Relaxed surfaces of KBeP3O9 (P212121)

Miller indices refer to the conventional cell with roughly a = 7.9 Å, b = 8.6 Å, c = 11.4 Å. A slab's termination, or an adsorbate's site, needn't be the most stable one. Unless it was free, the lattice is the bulk crystal's, which may come from another functional.

A (001) slab (4 Be, 4 K, 36 O and 12 P atoms), relaxed in r2SCAN+rVV10:
56
Lattice="7.8054 0 0 0 8.5274 0 0 0 26.888" pbc="T T F"
O 2.063 6.436 7.662
K 0.033 1.635 8.593
O 2.004 3.306 8.903
O 5.678 3.119 8.97
P 1.547 6.747 8.98
O 0.125 7.308 9.128
Be 6.536 6.82 9.506
O 2.456 7.867 9.696
O 5.513 7.95 9.738
O 3.901 4.787 9.828
P 5.36 4.186 9.918
O 6.282 5.39 9.946
P 2.417 4.17 10.01
O 1.585 5.552 10.052
O 1.449 1.176 11.047
P 2.401 0.013 11.14
O 6.243 1.301 11.125
P 5.309 8.523 11.124
O 3.874 0.676 11.177
O 5.344 3.635 11.446
O 2.341 3.667 11.43
Be 1.411 2.499 11.993
O 7.695 3.095 12.018
P 6.301 2.558 12.098
O 2.229 7.556 12.226
O 5.607 7.638 12.264
K 0.065 5.948 12.68
O 5.744 2.2 13.415
O 1.841 2.064 13.473
K 3.968 6.843 14.208
O 1.705 5.153 14.624
O 6.131 5.235 14.662
P 2.399 1.706 14.79
O 3.793 1.169 14.87
Be 5.314 1.765 14.895
O 1.441 0.629 15.442
O 6.244 0.597 15.458
O 7.777 3.588 15.711
P 6.304 4.251 15.748
O 2.34 2.962 15.763
O 5.352 3.088 15.841
P 1.406 4.268 15.764
O 5.488 7.239 16.836
P 6.319 0.093 16.878
O 2.379 7.401 16.942
P 1.457 0.077 16.969
O 7.803 8.004 17.06
O 1.61 4.841 17.15
O 6.358 4.924 17.192
Be 2.633 5.972 17.382
O 4.027 5.483 17.76
O 1.775 1.144 17.918
P 5.45 6.044 17.908
O 5.907 0.958 17.985
K 3.936 2.628 18.295
O 5.965 6.355 19.226

A (001) slab (4 Be, 4 K, 36 O and 12 P atoms), relaxed in r2SCAN+rVV10:
56
Lattice="7.8054 0 0 0 8.5274 0 0 0 28.4437" pbc="T T F"
O 1.741 1.944 8.419
K 0.207 7.243 8.839
P 2.367 1.75 9.718
O 1.633 5.245 9.684
O 6.339 5.401 9.676
O 3.799 1.254 9.822
Be 5.174 1.753 10.22
O 6.242 0.647 10.463
O 1.487 0.654 10.515
O 5.386 3.213 10.616
O 2.362 3.003 10.719
P 6.404 4.333 10.675
O 0 3.592 10.767
P 1.447 4.322 10.807
O 5.453 7.267 11.818
P 6.357 0.056 11.861
O 2.4 7.365 11.942
P 1.489 0.019 11.984
O 7.801 7.912 11.956
O 1.629 4.805 12.222
O 6.341 4.933 12.178
O 4.023 5.471 12.808
Be 2.498 6.016 12.811
P 5.404 6.033 12.822
O 6.012 0.949 12.98
O 1.628 1.04 13.038
K 3.761 2.668 13.43
O 5.994 6.435 14.114
O 2.091 6.356 14.329
K 7.664 1.596 15.013
O 5.531 3.224 15.406
O 2.109 3.315 15.464
P 1.501 6.758 15.622
Be 6.401 6.775 15.633
O 0.121 7.32 15.636
O 5.532 7.986 16.222
O 2.439 7.858 16.266
P 5.392 4.244 16.46
O 3.898 4.879 16.488
O 6.303 5.426 16.502
P 2.454 4.207 16.583
O 1.55 5.524 16.625
P 5.349 8.47 17.637
O 3.903 0.672 17.676
O 6.264 1.26 17.725
O 1.483 1.051 17.828
P 2.502 8.458 17.769
O 5.39 3.609 17.928
O 2.34 3.616 17.98
Be 1.271 2.51 18.223
O 7.702 3.01 18.622
P 6.27 2.513 18.726
O 2.437 7.39 18.768
O 5.536 7.546 18.759
K 4.11 5.548 19.604
O 5.644 2.32 20.025

A (101) slab (8 Be, 8 K, 72 O and 24 P atoms), relaxed in r2SCAN+rVV10:
112
Lattice="8.5274 0 0 0 13.7762 0 0 0 29.8552" pbc="T T F"
O 7.409 1.267 7.692
O 6.495 12.722 8.434
P 6.866 0.394 8.709
Be 5.33 11.93 9.009
O 3.19 8.023 9.265
O 5.523 1.077 9.372
O 4.058 12.831 9.371
O 5.336 6.567 9.544
O 5.38 10.489 9.458
O 0.282 7.002 9.709
K 2.474 10.435 9.777
O 7.769 0.262 10.036
O 0.907 2.113 10.046
K 7.136 4.848 9.977
O 7.18 8.873 10.016
P 4.402 0.315 10.148
P 4.233 7.384 10.071
O 3.323 1.29 10.449
P 5.965 9.653 10.597
Be 2.253 2.362 10.722
P 8.462 8.063 10.653
P 8.333 1.493 10.875
O 4.898 8.61 11.023
O 0.85 9.093 11.205
O 3.534 6.592 11.327
O 7.281 2.385 11.383
O 5.084 13.604 11.496
O 2.273 3.502 11.733
O 6.339 10.468 11.781
O 0.593 0.72 12.044
O 7.72 7.334 11.951
O 5.121 4.686 12.075
O 3.407 11.75 12.115
O 0.644 5.339 12.295
P 4.28 5.82 12.493
O 7.974 12.348 12.558
P 4.388 12.704 12.662
P 1.775 4.375 12.849
Be 6.801 11.355 12.998
P 8.424 6.555 13.128
P 8.511 13.577 13.226
O 2.961 5.282 13.312
O 3.666 0.142 13.433
O 4.834 6.833 13.456
O 5.515 12.234 13.531
K 1.773 9.875 13.607
K 6.709 3.142 13.887
O 7.309 5.895 13.904
O 0.902 7.331 13.88
O 1.357 13.069 13.9
O 1.202 3.687 14.046
O 7.69 0.579 14.165
O 7.385 10.47 14.225
Be 6.02 6.706 14.492
P 2.572 0.049 14.582
O 2.215 1.431 14.931
O 6.479 8.178 14.925
P 6.836 9.56 15.273
Be 1.757 2.902 15.363
O 3.122 12.914 15.631
O 3.427 9.029 15.69
O 5.466 5.921 15.809
O 5.166 2.278 15.975
O 3.045 3.713 15.952
K 2.445 6.466 15.968
O 5.621 10.315 15.955
K 6.037 13.509 16.248
O 1.252 11.151 16.325
O 0.571 2.775 16.4
O 7.93 9.466 16.423
O 7.224 4.326 16.543
P 4.247 9.808 16.629
P 4.16 3.053 16.727
Be 2.537 12.029 16.857
P 6.039 5.233 17.006
P 0.125 10.681 17.194
O 3.711 11.036 17.298
P 0.016 3.788 17.362
O 4.908 4.269 17.561
O 7.671 11.634 17.74
O 0.858 4.922 17.78
O 4.857 8.888 17.812
O 3.456 2.274 17.905
O 6.536 6.106 18.122
O 2.075 12.916 18.074
O 0.82 9.78 18.359
O 7.797 3.016 18.528
O 3.017 7.223 18.472
O 5.114 0.516 18.65
O 0.634 0.998 18.832
P 4.069 8.115 18.98
Be 6.517 7.246 19.134
P 4.199 1.545 19.202
P 1.701 13.731 19.258
O 7.587 8.318 19.406
P 0.138 9.293 19.707
O 2.916 0.735 19.839
P 8.496 2.224 19.784
O 5.171 7.495 19.809
O 3.505 9.346 19.82
K 2.872 4.76 19.879
O 4.546 2.606 20.147
K 6.738 12.949 20.079
O 1.072 3.041 20.311
O 1.116 12.895 20.397
O 1.259 8.531 20.483
O 8.322 10.553 20.485
O 7.453 1.585 20.59
Be 1.066 11.455 20.846
P 2.603 9.214 21.146
O 2.231 10.663 21.422
O 3.146 8.341 22.164
